Relaxed structures: YVN2

One point defect at a time was put into YVN2: Y-on-V antisite; Y vacancy. The perfect cell has 32 atoms. Its lattice was held, and the atoms relaxed.

YVN2 (P63/mmc), relaxed in MS1 (VASP):
{"group": "P6_3/mmc", "cell": {"a": 3.102, "c": 10.715}, "sites": [["N", "4f", "1/3", "2/3", 0.1379], ["V", "2d", "1/3", "2/3", 0.75], ["Y", "2a", 0, 0, 0]]}

A neutral Y-on-V antisite in YVN2 (P63/mmc), 32-atom cell, relaxed in r2SCAN (VASP):
{"group": "P-6m2", "cell": {"a": 6.196, "c": 10.714}, "sites": [["N", "2g", 0, 0, 0.3888], ["N", "2i", "2/3", "1/3", 0.1111], ["N", "6n", 0.1765, 0.353, 0.1184], ["N", "6n", 0.5028, 0.0056, 0.3902], ["V", "1f", "2/3", "1/3", 0.5], ["V", "3j", 0.0102, 0.5051, 0], ["V", "3k", 0.1645, 0.3291, 0.5], ["Y", "1a", 0, 0, 0], ["Y", "2h", "1/3", "2/3", 0.2596], ["Y", "6n", 0.3358, 0.1679, 0.2505]]}

A neutral Y-on-V antisite in YVN2 (P63/mmc), 32-atom cell, relaxed in PBEsol (Quantum ESPRESSO):
{"group": "P-6m2", "cell": {"a": 6.134, "c": 10.631}, "sites": [["N", "2h", "1/3", "2/3", 0.1096], ["N", "2i", "2/3", "1/3", 0.3899], ["N", "6n", 0.1696, 0.3391, 0.3915], ["N", "6n", 0.3119, 0.156, 0.1172], ["V", "1d", "1/3", "2/3", 0.5], ["V", "3j", 0.1611, 0.3223, 0], ["V", "3k", 0.3374, 0.1687, 0.5], ["Y", "1e", "2/3", "1/3", 0], ["Y", "2g", 0, 0, 0.2608], ["Y", "6n", 0.0023, 0.5012, 0.2499]]}

A neutral Y-on-V antisite in YVN2 (P63/mmc), 32-atom cell, relaxed in MS1 (VASP):
{"group": "P-6m2", "cell": {"a": 6.205, "c": 10.715}, "sites": [["N", "2g", 0, 0, 0.3884], ["N", "2i", "2/3", "1/3", 0.1111], ["N", "6n", 0.1761, 0.3521, 0.1187], ["N", "6n", 0.5026, 0.0052, 0.3899], ["V", "1f", "2/3", "1/3", 0.5], ["V", "3j", 0.0085, 0.5042, 0], ["V", "3k", 0.1652, 0.3304, 0.5], ["Y", "1a", 0, 0, 0], ["Y", "2h", "1/3", "2/3", 0.2587], ["Y", "6n", 0.3357, 0.1679, 0.251]]}

A neutral Y vacancy in YVN2 (P63/mmc), 32-atom cell, relaxed in r2SCAN (VASP):
{"group": "P-3m1", "cell": {"a": 6.196, "c": 10.714}, "sites": [["N", "2d", "1/3", "2/3", 0.1375], ["N", "2d", "1/3", "2/3", 0.3598], ["N", "6i", 0.1663, 0.3327, 0.6372], ["N", "6i", 0.1689, 0.3379, 0.8559], ["V", "2d", "1/3", "2/3", 0.7481], ["V", "6i", 0.1634, 0.3268, 0.248], ["Y", "1b", 0, 0, 0.5], ["Y", "3e", 0, 0.5, 0], ["Y", "3f", 0, 0.5, 0.5]]}

A neutral Y vacancy in YVN2 (P63/mmc), 32-atom cell, relaxed in PBEsol (Quantum ESPRESSO):
{"group": "P-3m1", "cell": {"a": 6.134, "c": 10.631}, "sites": [["N", "2d", "1/3", "2/3", 0.1389], ["N", "2d", "1/3", "2/3", 0.3584], ["N", "6i", 0.1664, 0.3327, 0.6388], ["N", "6i", 0.1677, 0.3354, 0.8558], ["V", "2d", "1/3", "2/3", 0.7477], ["V", "6i", 0.164, 0.328, 0.2483], ["Y", "1b", 0, 0, 0.5], ["Y", "3e", 0, 0.5, 0], ["Y", "3f", 0, 0.5, 0.5]]}

A neutral Y vacancy in YVN2 (P63/mmc), 32-atom cell, relaxed in MS1 (VASP):
{"group": "P-3m1", "cell": {"a": 6.205, "c": 10.715}, "sites": [["N", "2d", "1/3", "2/3", 0.1372], ["N", "2d", "1/3", "2/3", 0.3601], ["N", "6i", 0.1665, 0.3329, 0.6369], ["N", "6i", 0.1688, 0.3376, 0.8565], ["V", "2d", "1/3", "2/3", 0.7482], ["V", "6i", 0.1631, 0.3261, 0.2481], ["Y", "1b", 0, 0, 0.5], ["Y", "3e", 0, 0.5, 0], ["Y", "3f", 0, 0.5, 0.5]]}
